Relaxed point defects in Ge4TeSe3 (R3m)

Each is one defect in a periodic cell, named by the atoms that it adds and removes. Nearby atoms may have rearranged, and its site needn't be the most stable one. Unless it was free, the lattice is the bulk crystal's, which may come from another functional.

Br in place of one Se atom (BrGe24Se17Te6, charge +1), loosely relaxed in r2SCAN+rVV10:
48
Lattice="0 -9.1858 -3.5674 0 0 10.7022 -11.9327 -2.2964 -3.5674" pbc="T T T"
Se -9.912 -10.39 -4.797
Ge -4.016 -9.342 -3.753
Ge -11.923 -9.341 -3.721
Ge -9.876 -5.618 -3.647
Ge -8.14 -9.054 -3.382
Ge -0.157 -9.109 -3.408
Ge -6.138 -5.615 -3.412
Se -1.796 -8.185 -1.692
Se -9.788 -8.145 -1.652
Se -5.824 -1.306 -1.663
Te -7.975 -4.582 -1.417
Te -0.036 -4.611 -1.406
Se -5.927 -8.084 -1.286
Se -4.02 -4.594 -1.174
Ge -7.929 -7.013 -0.193
Ge -9.859 -10.187 -0.07
Ge -5.899 -3.339 -0.063
Ge -4.137 -6.795 0.148
Ge -6.086 -10.199 0.157
Ge -10.08 -3.332 0.192
Ge -2.157 -3.328 0.159
Se -5.774 -5.901 1.865
Te -7.959 -9.179 2.158
Te -11.926 -2.312 2.199
Te -3.984 -2.296 2.172
Se -9.84 -5.805 2.318
Se -1.943 -5.772 2.31
Se -4.021 -9.165 2.444
Se -7.97 -2.256 2.404
Se -0.037 -2.303 2.423
Ge -4.014 -4.759 3.369
Ge -5.895 -7.89 3.5
Ge -1.92 -1.035 3.509
Ge -11.62 -4.599 3.602
Ge -0.056 -4.55 3.626
Ge -8.047 -4.451 3.725
Ge -10.052 -7.933 3.752
Ge -2.131 -7.913 3.753
Se -9.793 -3.613 5.403
Br -1.742 -3.655 5.52
Te -3.986 -6.894 5.75
Se -5.966 -3.484 5.876
Se -8.018 -6.885 5.96
Se -0.023 -6.909 5.985
Ge -7.965 -2.433 6.933
Ge -1.905 -5.868 7.252
Ge -4.167 -2.156 7.361
Se -1.98 -1.199 9.426

Br in place of one Se atom (BrGe24Se17Te6, charge -1), loosely relaxed in r2SCAN+rVV10:
48
Lattice="0 -9.1858 -3.5674 0 0 10.7022 -11.9327 -2.2964 -3.5674" pbc="T T T"
Se -5.789 -10.296 -5.059
Te -11.754 -6.826 -4.904
Se -9.948 -10.361 -4.673
Ge -3.852 -9.181 -3.707
Ge -9.732 -5.512 -3.548
Ge -6.037 -5.527 -3.256
Ge -11.914 -2.351 -3.287
Ge -8.193 -9.026 -3.224
Se -1.651 -8.061 -1.783
Se -9.9 -8.174 -1.533
Se -5.987 -8.147 -1.387
Te -7.946 -4.589 -1.365
Se -3.912 -4.569 -1.301
Ge -7.974 -7.052 -0.203
Ge -9.936 -10.335 -0.128
Ge -5.789 -3.296 -0.126
Ge -6.103 -10.277 0.028
Ge -0.015 -7.1 -0.01
Ge -4.124 -6.773 0.007
Ge -2.073 -3.27 0.092
Ge -10.223 -3.372 0.257
Se -5.896 -5.947 1.566
Te -3.978 -2.259 1.94
Te -7.847 -9.204 2.061
Se -2.22 -5.696 2.317
Se -7.99 -2.36 2.293
Se -11.634 -9.427 2.432
Se -9.8 -5.814 2.372
Se -4.067 -9.074 2.493
Se -0.13 -2.419 2.524
Ge -4.338 -4.696 3.182
Ge -5.946 -7.754 3.429
Ge -1.921 -0.907 3.388
Ge -9.88 -8.004 3.738
Ge -2.197 -7.842 3.738
Ge -8.015 -4.514 3.718
Ge -0.671 -4.44 4.083
Br -2.69 -3.205 5.093
Se -9.594 -3.613 5.454
Te -3.745 -6.685 5.799
Te -0.102 -0.135 5.764
Se -7.921 -6.865 6.131
Se -5.938 -3.343 6.118
Ge -0.256 -3.342 6.857
Ge -8.004 -2.378 7.048
Ge -1.445 -5.736 7.064
Ge -4.175 -2.011 7.526
Se -1.849 -1.117 9.449

Br in place of one Se atom (BrGe24Se17Te6, atomic moments summing to 0.5 μB), relaxed in r2SCAN+rVV10:
48
Lattice="0 -9.1858 -3.5674 0 0 10.7022 -11.9327 -2.2964 -3.5674" pbc="T T T"
Se -9.971 -10.398 -4.779
Te -11.931 -6.958 -4.839
Ge -3.98 -9.321 -3.784
Ge -9.842 -5.652 -3.579
Ge -0.176 -9.066 -3.472
Ge -8.162 -9.118 -3.386
Ge -6.118 -5.619 -3.42
Se -1.9 -8.092 -1.84
Se -5.806 -1.312 -1.68
Se -9.778 -8.189 -1.642
Te -7.926 -4.567 -1.374
Se -5.949 -8.081 -1.291
Se -3.993 -4.601 -1.146
Ge -0.149 -7.171 -0.179
Ge -7.951 -7.03 -0.176
Ge -9.79 -10.203 -0.001
Ge -5.842 -3.309 -0.023
Ge -4.151 -6.816 0.144
Ge -2.106 -3.317 0.139
Ge -6.055 -10.205 0.171
Ge -10.069 -3.36 0.168
Se -5.781 -5.896 1.865
Te -7.933 -9.17 2.22
Se -1.936 -5.778 2.212
Te -3.945 -2.244 2.196
Se -9.882 -5.798 2.349
Te -11.857 -2.314 2.31
Se -3.987 -9.163 2.45
Se -0.011 -2.261 2.352
Se -7.926 -2.298 2.464
Ge -3.977 -4.743 3.337
Ge -5.848 -7.872 3.521
Ge -1.87 -0.999 3.519
Ge -0.107 -4.531 3.553
Ge -2.092 -7.893 3.733
Ge -11.717 -4.653 3.663
Ge -10.073 -7.933 3.755
Ge -8.082 -4.52 3.763
Br -1.838 -3.566 5.307
Se -9.873 -3.67 5.418
Te -3.967 -6.836 5.762
Se -6.002 -3.471 5.874
Se -7.99 -6.921 5.997
Se -0.03 -6.839 5.954
Ge -8.014 -2.449 6.939
Ge -1.918 -5.816 7.302
Ge -4.155 -2.181 7.332
Se -1.953 -1.184 9.36

Br in place of one Se atom (BrGe24Se17Te6, charge +1), relaxed in HSE06:
48
Lattice="0 -9.1858 -3.5674 0 0 10.7022 -11.9327 -2.2964 -3.5674" pbc="T T T"
Se -9.935 -10.39 -4.776
Ge -4.016 -9.347 -3.767
Ge -11.919 -9.327 -3.727
Ge -9.868 -5.635 -3.676
Ge -8.16 -9.056 -3.364
Ge -0.172 -9.109 -3.397
Ge -6.176 -5.598 -3.383
Se -1.781 -8.188 -1.693
Se -9.769 -8.139 -1.655
Se -5.822 -1.306 -1.669
Te -7.964 -4.596 -1.468
Te -0.005 -4.634 -1.458
Se -5.944 -8.07 -1.259
Se -4.014 -4.599 -1.171
Ge -7.935 -7.004 -0.194
Ge -9.833 -10.193 -0.097
Ge -5.89 -3.353 -0.098
Ge -6.126 -10.178 0.195
Ge -4.153 -6.786 0.167
Ge -10.099 -3.316 0.238
Ge -2.183 -3.325 0.189
Se -5.765 -5.895 1.864
Te -7.939 -9.178 2.118
Te -3.964 -2.314 2.118
Te -11.888 -2.318 2.156
Se -9.856 -5.806 2.345
Se -4.007 -9.169 2.447
Se -1.964 -5.769 2.352
Se -7.957 -2.257 2.402
Se -0.027 -2.306 2.443
Ge -4.021 -4.748 3.358
Ge -5.877 -7.903 3.472
Ge -1.911 -1.042 3.48
Ge -11.597 -4.582 3.606
Ge -0.084 -4.547 3.657
Ge -8.067 -4.444 3.739
Ge -10.088 -7.915 3.791
Ge -2.161 -7.907 3.798
Se -9.777 -3.603 5.408
Br -1.722 -3.669 5.514
Te -3.964 -6.912 5.702
Se -5.982 -3.477 5.886
Se -8.015 -6.897 5.964
Se -0.005 -6.923 5.985
Ge -7.953 -2.409 6.926
Ge -1.883 -5.895 7.223
Ge -4.182 -2.153 7.368
Se -1.994 -1.2 9.453

Br in place of one Se atom (BrGe24Se17Te6, atomic moments summing to 0.5 μB), relaxed in HSE06:
48
Lattice="0 -9.1858 -3.5674 0 0 10.7022 -11.9327 -2.2964 -3.5674" pbc="T T T"
Te -11.923 -7 -4.928
Se -10.003 -10.399 -4.727
Ge -3.96 -9.31 -3.808
Ge -9.859 -5.702 -3.601
Ge -0.208 -9.032 -3.437
Ge -6.162 -5.631 -3.387
Ge -8.176 -9.115 -3.342
Se -1.934 -8.024 -1.905
Se -5.777 -1.315 -1.682
Se -9.746 -8.188 -1.619
Te -7.906 -4.611 -1.44
Se -5.945 -8.079 -1.226
Se -3.992 -4.608 -1.161
Ge -0.209 -7.199 -0.203
Ge -7.938 -7.016 -0.166
Ge -5.837 -3.336 -0.062
Ge -9.791 -10.229 -0.03
Ge -6.085 -10.211 0.208
Ge -4.135 -6.799 0.184
Ge -10.083 -3.358 0.215
Ge -2.134 -3.313 0.162
Se -5.746 -5.886 1.884
Te -7.909 -9.203 2.149
Te -3.903 -2.237 2.116
Te -11.833 -2.355 2.247
Se -1.946 -5.749 2.273
Se -3.983 -9.175 2.427
Se -9.885 -5.822 2.401
Se -0.003 -2.243 2.353
Se -7.933 -2.313 2.462
Ge -3.972 -4.707 3.337
Ge -5.831 -7.899 3.493
Ge -1.833 -0.969 3.51
Ge -0.13 -4.468 3.625
Ge -11.685 -4.654 3.671
Ge -10.108 -7.965 3.79
Ge -2.127 -7.879 3.765
Ge -8.091 -4.509 3.809
Br -1.81 -3.459 5.315
Se -9.842 -3.676 5.448
Te -3.948 -6.865 5.676
Se -0.022 -6.844 5.927
Se -6.024 -3.489 5.906
Se -8.007 -6.94 5.993
Ge -8.003 -2.439 6.936
Ge -1.91 -5.797 7.238
Ge -4.159 -2.175 7.343
Se -1.968 -1.191 9.376

Br in place of one Se atom (BrGe24Se17Te6, charge -1), loosely relaxed in HSE06:
48
Lattice="0 -9.1858 -3.5674 0 0 10.7022 -11.9327 -2.2964 -3.5674" pbc="T T T"
Te -11.741 -6.837 -4.929
Se -9.957 -10.362 -4.657
Ge -3.843 -9.181 -3.711
Ge -9.743 -5.5 -3.568
Ge -11.911 -2.367 -3.281
Ge -8.192 -9.031 -3.23
Ge -6.066 -5.526 -3.238
Se -1.625 -8.074 -1.789
Se -9.87 -8.181 -1.558
Se -5.765 -1.13 -1.491
Se -5.994 -8.124 -1.372
Te -7.922 -4.585 -1.409
Se -3.919 -4.563 -1.302
Ge -7.972 -7.049 -0.2
Ge -9.925 -10.336 -0.138
Ge -5.774 -3.304 -0.124
Ge -0.014 -7.118 -0.004
Ge -4.139 -6.778 0.003
Ge -6.134 -10.255 0.055
Ge -2.102 -3.272 0.112
Ge -10.252 -3.372 0.285
Se -5.874 -5.954 1.568
Te -3.957 -2.262 1.917
Te -7.828 -9.211 2.041
Se -7.992 -2.343 2.288
Se -11.624 -9.444 2.431
Se -9.82 -5.787 2.379
Se -2.239 -5.681 2.358
Se -4.06 -9.07 2.516
Se -0.142 -2.422 2.518
Ge -4.347 -4.682 3.204
Ge -5.942 -7.765 3.421
Ge -1.921 -0.913 3.378
Ge -9.915 -7.98 3.745
Ge -8.017 -4.511 3.699
Ge -2.207 -7.834 3.782
Ge -0.691 -4.436 4.08
Br -2.671 -3.211 5.102
Se -9.57 -3.61 5.433
Te -0.083 -0.139 5.728
Te -3.707 -6.697 5.771
Se -7.931 -6.842 6.14
Se -5.959 -3.335 6.142
Ge -0.26 -3.348 6.86
Ge -8.016 -2.356 7.027
Ge -1.427 -5.767 7.058
Ge -4.18 -2.027 7.532
Se -1.863 -1.124 9.464

Cu in place of one Ge atom (CuGe23Se18Te6, charge -1), relaxed in r2SCAN+rVV10:
48
Lattice="0 -9.1858 -3.5674 0 0 10.7022 -11.9327 -2.2964 -3.5674" pbc="T T T"
Se -10.092 -10.347 -4.665
Ge -4.001 -9.34 -3.704
Ge -9.928 -5.645 -3.598
Ge -0.206 -9.194 -3.535
Ge -8.223 -9.123 -3.335
Ge -6.188 -5.61 -3.34
Se -1.836 -8.315 -1.822
Se -5.817 -1.311 -1.624
Se -9.732 -8.217 -1.528
Se -4.16 -4.774 -1.49
Te -0.13 -4.664 -1.389
Te -8.041 -4.626 -1.428
Te -11.895 -11.464 -1.283
Se -5.896 -8.101 -1.197
Se -11.892 -4.525 -0.946
Cu -2.268 -3.419 -0.785
Ge -0.284 -7.111 -0.161
Ge -7.933 -7.01 -0.15
Ge -5.838 -3.426 -0.157
Ge -9.777 -10.262 0.046
Ge -4.044 -6.776 0.072
Ge -6.012 -10.19 0.282
Ge -10.111 -3.265 0.373
Te -3.283 -2.702 1.454
Se -5.649 -5.795 1.789
Te -7.793 -9.214 2.144
Se -11.921 -9.238 2.378
Se -9.858 -5.8 2.422
Se -7.844 -2.317 2.51
Se -4.037 -9.009 2.553
Se -1.964 -5.69 2.566
Ge -4.008 -4.52 3.331
Ge -2.072 -1.134 3.336
Ge -5.865 -7.656 3.523
Ge -11.862 -4.682 3.524
Ge -10.099 -7.901 3.819
Ge -7.967 -4.508 3.821
Ge -0.132 -4.444 3.926
Ge -2.129 -7.855 3.97
Se -9.667 -3.666 5.484
Te -4.041 -6.835 5.736
Se -1.73 -3.532 5.657
Se -8.171 -6.992 6
Se -6.025 -3.471 6.005
Ge -7.994 -2.421 7.042
Ge -1.867 -5.657 7.066
Ge -4.155 -2.031 7.368
Se -2.023 -1.086 9.247

Cu in place of one Ge atom (CuGe23Se18Te6, charge -3), loosely relaxed in r2SCAN+rVV10:
48
Lattice="0 -9.1858 -3.5674 0 0 10.7022 -11.9327 -2.2964 -3.5674" pbc="T T T"
Se -10.461 -10.924 -6.122
Ge -10.937 -9.614 -3.972
Ge -9.933 -5.714 -3.609
Ge -3.638 -9.26 -3.501
Ge -8.432 -9.152 -3.37
Ge -6.129 -5.692 -3.421
Se -5.974 -1.344 -1.791
Se -2.113 -8.193 -1.748
Te -8.002 -4.638 -1.393
Se -9.596 -8.155 -1.331
Te -0.026 -4.866 -1.298
Se -5.867 -8.049 -1.058
Se -4.074 -4.555 -1.108
Ge -10.126 -3.083 -0.397
Ge -5.979 -3.213 -0.099
Ge -9.816 -10.27 0.132
Ge -7.831 -6.99 0.104
Ge -2.113 -3.374 0.163
Ge -6.028 -10.234 0.275
Ge -4.019 -6.746 0.282
Se -5.581 -5.826 2.066
Te -7.897 -9.204 2.191
Te -3.947 -2.319 2.208
Te -0.009 -9.157 2.292
Se -9.912 -5.738 2.253
Se -1.779 -5.751 2.428
Se -0.032 -2.293 2.436
Se -3.98 -9.184 2.493
Se -7.928 -2.303 2.537
Ge -1.946 -0.89 3.465
Ge -10.066 -7.98 3.608
Ge -5.786 -7.878 3.587
Ge -11.833 -4.659 3.594
Ge -3.755 -4.686 3.571
Ge -1.963 -7.883 3.807
Ge -8.048 -4.515 3.808
Ge -0.073 -4.399 4.016
Se -9.761 -3.733 5.455
Se -1.826 -3.463 5.608
Te -3.997 -6.901 5.811
Se -0.031 -6.792 5.772
Se -5.94 -3.649 5.803
Se -8.044 -6.972 6.059
Ge -1.858 -5.573 7.035
Ge -7.969 -2.458 7.021
Cu -0.714 -8.769 7.084
Ge -4.228 -2.203 7.38
Se -1.858 -1.324 9.399

Cu in place of one Ge atom (CuGe23Se18Te6, charge -2, atomic moments summing to 0.5 μB), relaxed in r2SCAN+rVV10:
48
Lattice="0 -9.1858 -3.5674 0 0 10.7022 -11.9327 -2.2964 -3.5674" pbc="T T T"
Se -10.284 -10.343 -4.517
Ge -4.008 -9.295 -3.778
Ge -10.014 -5.566 -3.549
Ge -8.326 -9.176 -3.267
Ge -6.209 -5.652 -3.335
Se -1.862 -8.374 -2.039
Se -5.828 -1.304 -1.667
Se -4.186 -4.789 -1.572
Se -9.691 -8.273 -1.375
Te -0.124 -4.768 -1.387
Te -8.115 -4.643 -1.428
Te -11.824 -11.458 -1.192
Se -5.82 -8.13 -1.238
Cu -2.262 -3.432 -0.912
Ge -0.603 -7.166 -0.169
Ge -5.831 -3.411 -0.193
Ge -7.872 -7.03 -0.097
Ge -3.936 -6.813 -0.028
Ge -9.668 -10.357 0.153
Ge -5.887 -10.246 0.214
Ge -10.133 -3.289 0.426
Te -3.245 -2.737 1.34
Se -5.569 -5.775 1.674
Te -7.644 -9.251 2.119
Se -11.829 -9.272 2.336
Se -9.752 -5.855 2.458
Se -7.721 -2.382 2.487
Se -4.061 -8.869 2.596
Se -1.951 -5.625 2.606
Se -0.069 -2.161 2.711
Ge -2.25 -1.05 3.222
Ge -4.053 -4.445 3.272
Ge -5.933 -7.468 3.536
Ge -11.785 -4.707 3.622
Ge -9.964 -7.971 3.789
Ge -7.756 -4.588 3.825
Ge -2.077 -7.825 3.943
Ge -0.108 -4.409 3.961
Se -9.59 -3.719 5.431
Te -4.054 -6.795 5.697
Se -1.667 -3.551 5.732
Se -6.08 -3.493 6.046
Se -8.292 -7.013 6.107
Ge -1.811 -5.704 7.075
Ge -8.038 -2.387 7.057
Ge -4.141 -1.948 7.318
Se -2.003 -1.091 9.146
Ge -0.095 -0.083 10.604

One Se vacancy (Ge24Se17Te6), relaxed in r2SCAN+rVV10:
47
Lattice="0 -9.1858 -3.5674 0 0 10.7022 -11.9327 -2.2964 -3.5674" pbc="T T T"
Se -10.007 -10.397 -4.745
Ge -3.902 -9.394 -3.802
Ge -9.879 -5.605 -3.569
Ge -8.087 -9.149 -3.435
Ge -6.132 -5.612 -3.416
Ge -0.115 -9.048 -3.302
Se -9.607 -8.283 -1.66
Se -1.85 -8.222 -1.645
Te -8.01 -4.597 -1.424
Te -0.008 -4.603 -1.427
Se -5.865 -8.055 -1.238
Se -4.043 -4.619 -1.231
Ge -7.892 -7.035 -0.179
Ge -5.862 -3.291 -0.185
Ge -0.104 -7.046 -0.091
Ge -9.817 -10.241 -0.017
Ge -2.159 -3.397 0.131
Ge -6.106 -10.2 0.181
Ge -4.1 -6.772 0.196
Ge -10.116 -3.369 0.259
Se -5.768 -5.834 1.88
Te -7.969 -9.153 2.148
Te -3.995 -2.313 2.105
Te -11.922 -2.342 2.245
Se -4.059 -9.061 2.418
Se -10.176 -5.657 2.512
Se -1.9 -5.686 2.486
Se -7.97 -2.332 2.46
Se -0.025 -2.401 2.58
Ge -4.004 -4.721 3.409
Ge -5.943 -7.835 3.528
Ge -1.916 -1.091 3.553
Ge -10.123 -7.903 3.782
Ge -2.12 -7.875 3.773
Ge -8.168 -4.48 3.84
Ge -0.15 -4.477 4.094
Se -9.714 -3.557 5.574
Te -3.877 -6.872 5.817
Se -5.945 -3.523 5.793
Se -8.052 -6.909 6.02
Se -0.037 -6.91 6.041
Ge -1.773 -5.153 6.509
Ge -0.585 -2.643 6.518
Ge -7.872 -2.414 6.989
Ge -3.975 -2.212 7.025
Se -5.509 -1.404 8.805
Se -1.857 -1.217 9.47

One Se vacancy (Ge24Se17Te6, charge -4), loosely relaxed in r2SCAN+rVV10:
47
Lattice="0 -9.1858 -3.5674 0 0 10.7022 -11.9327 -2.2964 -3.5674" pbc="T T T"
Ge -11.929 -11.211 -6.763
Te -11.922 -6.848 -4.996
Se -10.023 -10.462 -4.873
Ge -9.784 -5.589 -3.616
Ge -3.645 -9.197 -3.464
Ge -11.831 -9.244 -3.429
Ge -8.069 -9.084 -3.237
Ge -5.906 -5.614 -3.234
Se -9.966 -8.277 -1.747
Se -1.834 -8.255 -1.693
Se -5.738 -1.21 -1.589
Se -6.203 -8.26 -1.412
Te -7.979 -4.619 -1.376
Se -3.972 -4.526 -1.209
Ge -10.042 -10.221 -0.109
Ge -5.862 -3.224 -0.108
Ge -6.208 -10.294 0.079
Ge -7.807 -6.92 0.094
Ge -10.184 -3.346 0.091
Ge -1.995 -3.197 0.117
Ge -3.964 -6.674 0.19
Se -5.903 -6.017 1.617
Se -2.156 -5.895 1.956
Te -4.064 -2.381 2.119
Te -7.913 -9.281 2.226
Se -0.068 -2.355 2.292
Se -3.999 -9.155 2.441
Se -9.714 -5.745 2.399
Se -8.138 -2.341 2.398
Se -11.882 -9.045 2.481
Ge -2.04 -7.878 3.543
Ge -5.904 -7.827 3.467
Ge -1.918 -1.236 3.521
Ge -3.483 -4.524 3.737
Ge -9.95 -7.784 3.769
Ge -7.978 -4.528 3.797
Ge -0.38 -4.311 4.07
Ge -2.058 -3.285 5.479
Se -9.412 -3.58 5.62
Te -3.919 -6.884 5.827
Te -0.088 -0.209 5.798
Se -7.917 -6.927 6.106
Se -5.706 -3.476 6.088
Ge -1.852 -5.389 6.95
Ge -7.615 -2.349 7.282
Ge -3.829 -2.14 7.378
Se -1.857 -1.132 9.422

One Ge vacancy (Ge31Se24Te8), relaxed in r2SCAN+rVV10:
63
Lattice="-7.9551 4.5929 7.1348 -7.9551 -4.5929 -7.1348 0 -9.1858 7.1348" pbc="T T T"
Se -7.955 -6.851 -4.919
Se -9.911 -3.464 -4.919
Se -6 -3.464 -4.919
Ge -9.806 -5.661 -3.623
Ge -6.105 -5.661 -3.623
Ge -7.955 -2.456 -3.623
Ge -7.955 -9.227 -3.458
Ge -11.968 -2.276 -3.458
Ge -3.942 -2.276 -3.458
Se -7.955 -11.359 -1.411
Te -7.955 -4.593 -1.448
Se -13.815 -1.21 -1.411
Se -2.095 -1.21 -1.411
Se -9.942 -8.016 -1.314
Se -5.968 -8.016 -1.314
Se -11.914 -4.602 -1.314
Se -3.997 -4.602 -1.314
Se -9.926 -1.16 -1.314
Se -5.984 -1.16 -1.314
Ge -9.781 -10.307 -0.041
Ge -6.129 -10.307 -0.041
Ge -7.955 -6.985 0.018
Ge -11.93 -6.888 0.022
Ge -3.98 -6.888 0.022
Ge -10.027 -3.397 0.018
Ge -5.883 -3.397 0.018
Ge -13.817 -3.318 -0.041
Ge -2.094 -3.318 -0.041
Ge -11.99 -0.154 -0.041
Ge -3.92 -0.154 -0.041
Ge -7.955 -0.003 0.022
Te -7.955 -9.185 2.128
Te -11.932 -2.297 2.128
Te -3.978 -2.297 2.128
Se -11.946 -9.162 2.297
Se -3.964 -9.162 2.297
Se -13.907 -5.764 2.297
Se -2.003 -5.764 2.297
Se -9.95 -5.744 2.264
Se -5.961 -5.744 2.264
Se -7.955 -2.29 2.264
Se -9.917 1.148 2.297
Se -5.994 1.148 2.297
Ge -13.846 -7.994 3.639
Ge -10.038 -7.996 3.599
Ge -5.872 -7.996 3.599
Ge -2.064 -7.994 3.639
Ge -11.944 -4.695 3.599
Ge -3.966 -4.695 3.599
Ge -7.955 -4.593 3.578
Ge -9.861 -1.088 3.599
Ge -6.049 -1.088 3.599
Ge -7.955 2.209 3.639
Te -11.93 -6.888 5.704
Te -3.98 -6.888 5.704
Te -7.955 -0.003 5.704
Se -7.955 -6.87 5.857
Se -9.928 -3.454 5.857
Se -5.983 -3.454 5.857
Ge -9.866 -5.696 7.195
Ge -6.044 -5.696 7.195
Ge -7.955 -2.387 7.195
Te -7.955 -4.593 9.281
